Relaxed structures from a DFT study of In at the (10-12)[1-210] symmetric tilt grain boundary in hcp Ru

They can include metastable forms and reference structures, such as a clean host or a free molecule. Learned potentials proposed many of the starting structures, and made any amorphous part.

A slab (1 In and 127 Ru atoms), relaxed in r2SCAN with the first 24 atoms held:
128
Lattice="5.4082 6.3328 0 -5.4082 6.3328 0 0 0 37.48" pbc="T T F"
Ru -1.355 2.979 18.369
Ru 1.349 2.979 18.369
Ru -1.355 9.312 18.369
Ru 1.349 9.312 18.369
Ru -4.059 5.704 19.002
Ru -1.355 5.704 19.002
Ru 1.349 5.704 19.002
Ru 4.053 5.704 19.002
Ru -0.003 1.263 20.306
Ru -2.707 3.853 20.322
Ru -0.003 3.853 20.322
Ru 2.701 3.853 20.322
Ru -2.707 7.596 20.306
Ru -0.003 7.596 20.306
Ru 2.701 7.596 20.306
Ru -0.003 10.186 20.322
Ru -4.059 5.711 21.623
Ru -1.355 5.711 21.623
Ru 1.349 5.712 21.623
Ru 4.053 5.711 21.623
Ru -1.355 2.977 22.276
Ru 1.349 2.977 22.276
Ru -1.355 9.31 22.276
Ru 1.349 9.31 22.276
Ru -4.054 6.778 6.492
Ru -1.35 6.778 6.492
Ru 1.354 6.778 6.492
Ru 4.058 6.778 6.492
Ru 0.004 2.432 7.447
Ru -2.7 8.765 7.447
Ru 0.004 8.765 7.447
Ru 2.708 8.765 7.447
Ru -2.701 5.079 7.916
Ru 0.003 5.079 7.916
Ru 2.707 5.079 7.916
Ru 0.003 11.412 7.916
Ru -4.054 7.065 8.952
Ru -1.35 7.065 8.952
Ru 1.355 7.065 8.952
Ru 4.059 7.065 8.952
Ru -1.349 3.329 9.516
Ru 1.355 3.329 9.516
Ru -1.349 9.662 9.516
Ru 1.355 9.662 9.516
Ru -2.702 5.324 10.547
Ru 0.002 5.324 10.547
Ru 2.706 5.324 10.547
Ru 0.002 11.656 10.547
Ru 0.002 1.593 11.076
Ru -2.702 7.925 11.076
Ru 0.002 7.925 11.076
Ru 2.706 7.925 11.076
Ru -1.351 3.61 12.141
Ru 1.353 3.61 12.141
Ru -1.351 9.943 12.141
Ru 1.353 9.943 12.141
Ru -4.055 6.192 12.646
Ru -1.351 6.192 12.646
Ru 1.353 6.192 12.646
Ru 4.057 6.192 12.646
Ru 0 1.869 13.701
Ru -2.704 8.202 13.701
Ru 0 8.202 13.701
Ru 2.704 8.202 13.701
Ru -2.704 4.465 14.235
Ru 0 4.465 14.235
Ru 2.704 4.465 14.235
Ru 0 10.797 14.235
Ru -4.057 6.48 15.286
Ru -1.353 6.48 15.286
Ru 1.351 6.48 15.286
Ru 4.055 6.481 15.286
Ru -1.353 2.737 15.787
Ru 1.351 2.737 15.787
Ru -1.353 9.07 15.787
Ru 1.351 9.07 15.787
Ru -2.705 4.728 16.863
Ru -0.001 4.728 16.863
Ru 2.703 4.729 16.863
Ru -0.001 11.062 16.863
Ru -0.002 0.98 17.398
Ru -2.707 7.313 17.398
Ru -0.002 7.313 17.398
Ru 2.702 7.313 17.398
Ru -0.003 0.982 23.228
Ru -2.707 7.314 23.236
Ru -0.003 7.314 23.236
Ru 2.702 7.315 23.228
Ru -2.705 4.736 23.762
Ru -0.002 4.736 23.761
Ru 2.701 4.733 23.761
Ru 0 11.066 23.761
Ru -1.354 2.74 24.862
Ru 1.348 2.745 24.858
Ru -1.354 9.074 24.86
Ru 1.352 9.078 24.859
Ru -4.059 6.483 25.34
Ru -1.354 6.484 25.332
Ru 1.351 6.483 25.34
Ru 4.054 6.496 25.342
Ru -2.713 4.465 26.392
Ru 0.004 4.466 26.392
Ru 2.702 4.472 26.389
Ru -0.003 10.805 26.389
Ru -0.004 1.859 26.939
Ru -2.703 8.205 26.947
Ru -0.003 8.205 26.948
Ru 2.705 8.192 26.939
Ru -4.04 6.219 27.974
Ru -1.354 6.216 27.965
Ru 1.334 6.218 27.974
Ru 4.055 6.191 27.978
Ru -1.355 3.603 28.518
Ru 1.359 3.621 28.53
Ru -1.354 9.986 28.504
Ru 1.34 9.954 28.53
Ru -2.72 7.913 29.54
Ru 0.012 7.912 29.541
Ru 0.005 1.626 29.577
Ru 2.695 7.958 29.577
Ru -2.697 5.3 30.031
Ru -0.007 5.301 30.029
Ru 2.67 5.369 30.006
Ru 0.034 11.702 30.006
Ru -1.353 3.325 30.972
Ru 1.286 3.324 31.006
Ru 1.417 9.657 31.006
In -1.352 9.601 31.399

A slab (1 In and 127 Ru atoms), relaxed in r2SCAN with the first 24 atoms held:
128
Lattice="5.4082 6.3328 0 -5.4082 6.3328 0 0 0 37.48" pbc="T T F"
Ru -1.355 2.979 18.369
Ru 1.349 2.979 18.369
Ru -1.355 9.312 18.369
Ru 1.349 9.312 18.369
Ru -4.059 5.704 19.002
Ru -1.355 5.704 19.002
Ru 1.349 5.704 19.002
Ru 4.053 5.704 19.002
Ru -0.003 1.263 20.306
Ru -2.707 3.853 20.322
Ru -0.003 3.853 20.322
Ru 2.701 3.853 20.322
Ru -2.707 7.596 20.306
Ru -0.003 7.596 20.306
Ru 2.701 7.596 20.306
Ru -0.003 10.186 20.322
Ru -4.059 5.711 21.623
Ru -1.355 5.711 21.623
Ru 1.349 5.712 21.623
Ru 4.053 5.711 21.623
Ru -1.355 2.977 22.276
Ru 1.349 2.977 22.276
Ru -1.355 9.31 22.276
Ru 1.349 9.31 22.276
Ru 1.288 6.917 6.429
Ru 4.115 6.918 6.429
Ru -4.105 6.741 6.477
Ru -1.31 6.74 6.477
Ru -2.704 8.601 7.395
Ru 0.017 2.462 7.452
In 2.703 4.884 7.496
Ru -0.017 8.794 7.453
Ru 2.704 8.795 7.451
Ru -2.705 5.074 7.923
Ru -0.032 5.073 7.913
Ru 0.031 11.406 7.911
Ru -4.066 7.058 8.956
Ru -1.344 7.058 8.957
Ru 1.352 7.093 8.966
Ru 4.054 7.091 8.965
Ru -1.345 3.341 9.519
Ru 1.35 3.313 9.532
Ru -1.352 9.645 9.532
Ru 1.342 9.673 9.52
Ru -2.706 5.322 10.54
Ru 0.01 5.335 10.545
Ru -0.013 11.668 10.545
Ru 2.703 5.36 10.555
Ru 0.01 1.606 11.068
Ru -2.705 7.93 11.078
Ru -0.013 7.938 11.069
Ru 2.703 7.917 11.062
Ru -1.355 3.614 12.142
Ru 1.349 3.617 12.147
Ru -1.353 9.95 12.148
Ru 1.351 9.947 12.142
Ru -4.059 6.195 12.648
Ru -1.353 6.195 12.648
Ru 4.051 6.201 12.65
Ru 1.353 6.201 12.65
Ru -0.004 1.867 13.689
Ru -2.706 8.203 13.7
Ru 0.001 8.2 13.689
Ru 2.702 8.206 13.695
Ru -2.706 4.461 14.227
Ru -0.003 4.469 14.236
Ru 2.702 4.464 14.234
Ru -0.001 10.801 14.236
Ru -4.06 6.486 15.29
Ru -1.353 6.486 15.29
Ru 1.348 6.484 15.288
Ru 4.055 6.484 15.287
Ru -1.355 2.743 15.788
Ru 1.349 2.74 15.785
Ru -1.354 9.073 15.786
Ru 1.35 9.075 15.789
Ru -2.706 4.733 16.864
Ru -0.002 4.731 16.863
Ru 2.702 4.728 16.861
Ru -0.002 11.064 16.863
Ru -0.004 0.981 17.398
Ru -2.707 7.309 17.39
Ru -0.002 7.314 17.398
Ru 2.701 7.313 17.396
Ru -0.003 0.98 23.232
Ru -2.707 7.313 23.231
Ru -0.003 7.313 23.232
Ru 2.701 7.313 23.232
Ru -2.706 4.73 23.767
Ru -0.002 4.73 23.766
Ru 2.702 4.731 23.766
Ru -0.002 11.063 23.767
Ru -1.354 2.743 24.86
Ru 1.35 2.743 24.86
Ru -1.354 9.075 24.86
Ru 1.35 9.075 24.86
Ru -4.058 6.49 25.33
Ru -1.354 6.491 25.33
Ru 1.35 6.49 25.331
Ru 4.054 6.49 25.331
Ru -2.706 4.472 26.396
Ru -0.002 4.472 26.396
Ru 2.702 4.472 26.396
Ru -0.002 10.805 26.396
Ru -0.002 1.861 26.943
Ru -2.706 8.194 26.943
Ru -0.002 8.194 26.943
Ru 2.702 8.194 26.943
Ru -4.057 6.204 27.969
Ru -1.353 6.204 27.969
Ru 1.351 6.204 27.969
Ru 4.055 6.204 27.969
Ru -1.355 3.608 28.525
Ru 1.35 3.608 28.525
Ru -1.355 9.941 28.525
Ru 1.35 9.941 28.525
Ru -0.002 1.622 29.576
Ru -2.706 7.955 29.576
Ru -0.002 7.955 29.576
Ru 2.702 7.955 29.576
Ru -2.705 5.313 30.031
Ru -0.001 5.313 30.031
Ru 2.703 5.313 30.031
Ru -0.001 11.646 30.031
Ru -1.354 3.325 30.985
Ru 1.35 3.325 30.985
Ru -1.354 9.658 30.985
Ru 1.35 9.658 30.985

A slab (1 In and 128 Ru atoms), relaxed in r2SCAN with the first 24 atoms held:
129
Lattice="5.4082 6.3328 0 -5.4082 6.3328 0 0 0 37.48" pbc="T T F"
Ru -1.355 2.979 18.369
Ru 1.349 2.979 18.369
Ru -1.355 9.312 18.369
Ru 1.349 9.312 18.369
Ru -4.059 5.704 19.002
Ru -1.355 5.704 19.002
Ru 1.349 5.704 19.002
Ru 4.053 5.704 19.002
Ru -0.003 1.263 20.306
Ru -2.707 3.853 20.322
Ru -0.003 3.853 20.322
Ru 2.701 3.853 20.322
Ru -2.707 7.596 20.306
Ru -0.003 7.596 20.306
Ru 2.701 7.596 20.306
Ru -0.003 10.186 20.322
Ru -4.059 5.711 21.623
Ru -1.355 5.711 21.623
Ru 1.349 5.712 21.623
Ru 4.053 5.711 21.623
Ru -1.355 2.977 22.276
Ru 1.349 2.977 22.276
Ru -1.355 9.31 22.276
Ru 1.349 9.31 22.276
Ru -4.068 6.799 6.491
Ru -1.364 6.799 6.491
Ru 1.34 6.799 6.491
Ru 4.044 6.799 6.491
Ru -0.01 2.453 7.446
Ru -2.714 8.785 7.446
Ru -0.01 8.785 7.446
Ru 2.694 8.785 7.446
Ru -2.715 5.099 7.914
Ru -0.011 5.099 7.914
Ru 2.694 5.099 7.914
Ru -0.011 11.432 7.914
Ru -4.067 7.085 8.95
Ru -1.363 7.085 8.95
Ru 1.342 7.085 8.95
Ru 4.046 7.085 8.95
Ru -1.362 3.348 9.515
Ru 1.342 3.348 9.515
Ru -1.362 9.681 9.515
Ru 1.342 9.681 9.515
Ru -2.714 5.342 10.545
Ru -0.009 5.342 10.545
Ru 2.695 5.342 10.545
Ru -0.009 11.674 10.545
Ru -0.009 1.61 11.075
Ru -2.713 7.942 11.075
Ru -0.009 7.942 11.075
Ru 2.695 7.942 11.075
Ru -1.361 3.626 12.14
Ru 1.343 3.626 12.14
Ru -1.361 9.958 12.14
Ru 1.344 9.958 12.14
Ru -4.065 6.207 12.645
Ru -1.36 6.207 12.645
Ru 1.344 6.207 12.645
Ru 4.048 6.207 12.645
Ru -0.008 1.882 13.7
Ru -2.712 8.215 13.7
Ru -0.008 8.214 13.7
Ru 2.696 8.214 13.7
Ru -2.711 4.475 14.235
Ru -0.007 4.476 14.235
Ru 2.697 4.475 14.235
Ru -0.007 10.808 14.235
Ru -4.063 6.489 15.286
Ru -1.358 6.489 15.286
Ru 1.346 6.49 15.286
Ru 4.05 6.489 15.286
Ru -1.358 2.745 15.786
Ru 1.346 2.745 15.787
Ru -1.358 9.078 15.786
Ru 1.346 9.078 15.786
Ru -2.708 4.734 16.863
Ru -0.004 4.733 16.863
Ru 2.7 4.733 16.863
Ru -0.004 11.066 16.863
Ru -0.004 0.983 17.398
Ru -2.708 7.316 17.398
Ru -0.004 7.316 17.398
Ru 2.7 7.316 17.398
Ru -0.003 0.981 23.234
Ru -2.708 7.313 23.234
Ru -0.005 7.313 23.233
Ru 2.702 7.313 23.233
Ru -2.707 4.732 23.767
Ru -0.003 4.732 23.764
Ru 2.702 4.731 23.763
Ru -0.003 11.064 23.767
Ru -1.357 2.744 24.858
Ru 1.349 2.744 24.856
Ru -1.354 9.076 24.857
Ru 1.349 9.074 24.858
Ru -4.06 6.489 25.334
Ru -1.354 6.489 25.335
Ru 1.348 6.491 25.334
Ru 4.051 6.489 25.335
Ru -2.71 4.467 26.404
Ru 0.002 4.468 26.398
Ru 2.694 4.468 26.398
Ru -0.002 10.8 26.404
Ru -0.008 1.86 26.937
Ru -2.703 8.193 26.937
Ru -0.002 8.195 26.94
Ru 2.698 8.195 26.94
Ru -4.06 6.204 27.967
Ru -1.361 6.199 27.975
Ru 1.349 6.198 27.974
Ru 4.058 6.2 27.975
Ru -1.356 3.613 28.514
Ru 1.347 3.615 28.531
Ru -1.356 9.947 28.514
Ru 1.347 9.945 28.54
Ru -0.04 1.625 29.542
Ru -2.672 7.959 29.542
Ru 0 7.957 29.577
Ru 2.695 7.957 29.577
Ru 0.004 5.321 30.04
Ru 2.695 5.321 30.041
Ru -2.702 5.296 30.055
Ru -0.009 11.629 30.056
Ru -1.348 3.325 30.992
Ru 1.349 3.337 31.017
Ru 1.348 9.632 31.004
Ru -1.361 9.657 30.992
In -4.057 7.004 31.814
